Relaxed structures: CdTe/Zn0.1875Mg0.8125Te on CdTe(001)

Each layer is strained to the substrate's lattice, and an alloy is one quasirandom cell.

A superlattice of the two layers (Cd24Mg20Te48Zn4), relaxed in r2SCAN:
96
Lattice="9.232 0 0 0 9.232 0 0 0 38.1598" pbc="T T T"
Cd 0 0 0.849
Cd 4.615 0 0.836
Cd 0 4.616 0.841
Cd 4.616 4.616 0.805
Te 2.311 0.001 2.476
Te 6.92 0 2.476
Te 2.318 4.617 2.462
Te 6.914 4.616 2.462
Cd 2.312 2.312 4.105
Cd 6.919 2.312 4.105
Cd 2.312 6.921 4.105
Cd 6.919 6.921 4.105
Te 0 2.309 5.736
Te 4.615 2.309 5.745
Te 0 6.923 5.736
Te 4.616 6.924 5.745
Cd 0 0 7.374
Cd 4.616 0 7.382
Cd 0 4.616 7.373
Cd 4.616 4.616 7.38
Te 2.306 0 9.015
Te 6.925 0 9.015
Te 2.306 4.616 9.01
Te 6.925 4.616 9.01
Cd 2.309 2.311 10.649
Cd 6.922 2.311 10.649
Cd 2.309 6.921 10.649
Cd 6.922 6.921 10.649
Te 0 2.314 12.282
Te 4.616 2.319 12.29
Te 0 6.919 12.282
Te 4.616 6.913 12.29
Cd 0 0 13.907
Cd 4.616 0 13.909
Cd 0 4.616 13.927
Cd 4.616 4.616 13.95
Te 2.308 0 15.539
Te 6.924 0 15.539
Te 2.296 4.616 15.582
Te 6.936 4.616 15.582
Cd 2.29 2.288 17.199
Cd 6.942 2.288 17.199
Cd 2.29 6.944 17.199
Cd 6.943 6.944 17.199
Te 4.616 2.305 18.819
Te 4.616 6.926 18.819
Te 0 2.22 18.868
Te 0 7.013 18.869
Mg 0 4.617 20.335
Zn 0.002 0.001 20.361
Mg 4.617 0 20.373
Mg 4.616 4.616 20.37
Te 2.217 0 21.859
Te 7.018 0 21.859
Te 2.289 4.616 21.916
Te 6.944 4.616 21.916
Mg 2.258 2.296 23.463
Mg 6.974 2.296 23.462
Mg 2.258 6.935 23.463
Mg 6.975 6.935 23.462
Te 4.617 2.301 24.958
Te 4.617 6.93 24.958
Te 0 2.308 25.113
Te 0 6.92 25.113
Mg 4.616 -0.001 26.516
Zn 0 4.613 26.537
Mg 4.616 4.616 26.521
Zn 0 9.23 26.528
Te 2.23 -0.001 27.996
Te 7.002 -0.001 27.996
Te 2.223 4.615 28.024
Te 7.009 4.615 28.024
Mg 2.255 2.291 29.583
Mg 6.978 2.291 29.583
Mg 2.255 6.939 29.584
Mg 6.978 6.939 29.583
Te 4.616 2.306 31.082
Te 4.616 6.925 31.082
Te 0 2.231 31.226
Te 0 7.002 31.226
Zn 0.002 0.001 32.708
Mg 4.617 0 32.659
Mg 0 4.617 32.71
Mg 4.616 4.616 32.655
Te 2.242 0 34.179
Te 6.992 0 34.178
Te 2.323 4.616 34.245
Te 6.91 4.616 34.245
Mg 2.295 2.292 35.784
Mg 6.937 2.291 35.784
Mg 2.295 6.941 35.784
Mg 6.937 6.941 35.784
Te 4.616 2.292 37.332
Te 4.616 6.941 37.332
Te 0 2.305 37.359
Te 0 6.927 37.359
